Relaxed surfaces of Er4WN4 (P4/nmm)

Miller indices refer to the conventional cell with roughly a = 3.4 Å, c = 22.1 Å. A slab's termination, or an adsorbate's site, needn't be the most stable one. Unless it was free, the lattice is the bulk crystal's, which may come from another functional.

A (001) slab (8 Er, 8 N and 2 W atoms), relaxed in r2SCAN:
18
Lattice="3.4039 0 0 0 3.4039 0 0 0 35.001" pbc="T T F"
Er 0.851 0.851 7.709
N 2.553 2.553 7.741
N 0.851 0.851 10.035
Er 2.553 2.553 10.049
Er 0.851 0.851 12.442
N 2.553 2.553 12.472
Er 2.553 2.553 14.832
N 0.851 0.851 14.86
W 0.851 0.851 16.946
W 2.553 2.553 18.055
N 2.553 2.553 20.141
Er 0.851 0.851 20.169
N 0.851 0.851 22.529
Er 2.553 2.553 22.559
Er 0.851 0.851 24.952
N 2.553 2.553 24.966
N 0.851 0.851 27.26
Er 2.553 2.553 27.292

A (110) slab (40 Er, 40 N and 10 W atoms), relaxed in r2SCAN:
90
Lattice="4.8139 0 0 0 22.1225 0 0 0 24.9078" pbc="T T F"
Er 0 8.354 7.648
Er 2.407 13.768 7.648
N 0 1.206 7.729
Er 2.407 1.194 7.707
Er 0 3.582 7.71
N 2.407 3.626 7.727
Er 2.407 5.944 7.706
N 0 6.04 7.712
N 2.407 8.483 7.691
N 0 13.64 7.691
N 2.407 16.082 7.712
Er 0 16.178 7.706
N 0 18.496 7.727
Er 2.407 18.54 7.71
Er 0 20.929 7.707
N 2.407 20.916 7.729
W 2.407 10.458 7.767
W 0 11.665 7.767
N 2.407 1.203 10.021
N 0 3.601 10.018
Er 0 6.005 10.049
N 2.407 6.012 10.007
N 0 8.383 10.01
N 2.407 13.74 10.01
N 0 16.11 10.007
Er 2.407 16.117 10.049
N 2.407 18.522 10.018
N 0 20.92 10.021
Er 0 1.202 10.055
Er 2.407 3.6 10.058
Er 2.407 8.378 10.074
W 0 10.489 10.071
W 2.407 11.633 10.071
Er 0 13.744 10.074
Er 0 18.523 10.058
Er 2.407 20.92 10.055
N 0 1.2 12.454
Er 2.407 1.201 12.454
Er 0 3.61 12.454
N 2.407 3.609 12.454
N 0 6.007 12.454
Er 2.407 5.996 12.454
Er 0 8.386 12.454
N 2.407 8.4 12.454
W 2.407 10.505 12.454
W 0 11.618 12.454
N 0 13.722 12.454
Er 2.407 13.736 12.454
Er 0 16.126 12.454
N 2.407 16.116 12.454
N 0 18.514 12.454
Er 2.407 18.512 12.454
Er 0 20.922 12.454
N 2.407 20.923 12.454
Er 2.407 3.6 14.85
Er 2.407 8.378 14.834
W 0 10.489 14.837
W 2.407 11.633 14.837
Er 0 13.744 14.834
Er 0 18.523 14.85
Er 0 1.202 14.853
N 2.407 1.203 14.887
N 0 3.601 14.889
Er 0 6.005 14.859
N 2.407 6.012 14.901
N 0 8.383 14.898
N 2.407 13.74 14.898
N 0 16.11 14.901
Er 2.407 16.117 14.859
N 2.407 18.522 14.889
N 0 20.92 14.887
Er 2.407 20.92 14.853
W 2.407 10.458 17.141
W 0 11.665 17.141
N 0 1.206 17.179
Er 2.407 1.194 17.201
Er 0 3.582 17.198
N 2.407 3.626 17.18
Er 2.407 5.944 17.202
N 0 6.04 17.196
N 2.407 8.483 17.217
N 0 13.64 17.217
N 2.407 16.082 17.196
Er 0 16.178 17.202
N 0 18.496 17.18
Er 2.407 18.54 17.198
Er 0 20.929 17.201
N 2.407 20.916 17.179
Er 0 8.354 17.259
Er 2.407 13.768 17.259

A (111) slab (40 Er, 40 N and 10 W atoms), relaxed in r2SCAN:
90
Lattice="4.8139 0 0 2.407 22.2531 0 0 0 26.9844" pbc="T T F"
Er 4.814 1.082 7.617
N 2.407 1.091 7.673
Er 2.407 3.286 7.969
N 4.814 3.27 7.976
Er 4.814 5.599 8.223
N 2.407 5.69 8.238
Er 2.407 7.968 8.424
N 4.814 8.059 8.477
W 4.814 10.021 8.769
W 2.407 11.21 8.906
Er 4.814 13.298 9.022
N 2.407 13.181 9.051
N 4.814 15.575 9.35
Er 2.407 15.663 9.353
N 2.407 17.959 9.639
Er 4.814 17.988 9.626
Er 2.407 0.437 9.837
N 4.814 0.489 9.829
Er 2.407 20.288 9.86
N 4.814 20.294 9.89
Er 4.814 2.945 10.294
N 2.407 2.968 10.263
N 4.814 5.344 10.501
Er 2.407 5.342 10.555
N 2.407 7.712 10.773
Er 4.814 7.702 10.835
W 2.407 9.787 11.069
W 4.814 10.922 11.189
Er 2.407 13.009 11.432
N 4.814 13.011 11.366
N 2.407 15.366 11.641
Er 4.814 15.369 11.686
N 4.814 17.745 11.918
Er 2.407 17.739 11.967
N 2.407 20.158 12.156
Er 4.814 20.153 12.189
N 2.407 0.292 12.397
Er 4.814 0.278 12.382
Er 2.407 2.646 12.621
N 4.814 2.659 12.638
N 2.407 5.077 12.926
Er 4.814 5.062 12.923
Er 2.407 7.431 13.194
N 4.814 7.438 13.194
W 4.814 9.531 13.428
W 2.407 10.639 13.556
N 2.407 12.733 13.79
Er 4.814 12.739 13.79
Er 2.407 15.108 14.061
N 4.814 15.094 14.058
N 2.407 17.511 14.347
Er 4.814 17.525 14.363
Er 2.407 19.892 14.602
N 4.814 19.879 14.587
Er 2.407 0.017 14.795
N 4.814 0.013 14.828
Er 4.814 2.431 15.017
N 2.407 2.426 15.067
Er 2.407 4.801 15.299
N 4.814 4.804 15.344
N 2.407 7.16 15.619
Er 4.814 7.162 15.552
W 2.407 9.248 15.795
W 4.814 10.383 15.915
Er 2.407 12.469 16.15
N 4.814 12.459 16.211
Er 4.814 14.828 16.429
N 2.407 14.826 16.483
Er 2.407 17.225 16.691
N 4.814 17.202 16.722
Er 4.814 19.733 17.148
Er 2.407 22.135 17.125
N 4.814 22.129 17.094
N 2.407 19.681 17.155
N 4.814 2.211 17.345
Er 2.407 2.182 17.358
Er 4.814 4.507 17.631
N 2.407 4.595 17.634
N 4.814 6.989 17.933
Er 2.407 6.872 17.963
W 4.814 8.961 18.078
W 2.407 10.149 18.215
N 2.407 12.111 18.508
Er 4.814 12.202 18.561
N 4.814 14.481 18.747
Er 2.407 14.572 18.761
N 2.407 16.9 19.009
Er 4.814 16.884 19.015
N 4.814 19.079 19.311
Er 2.407 19.089 19.368
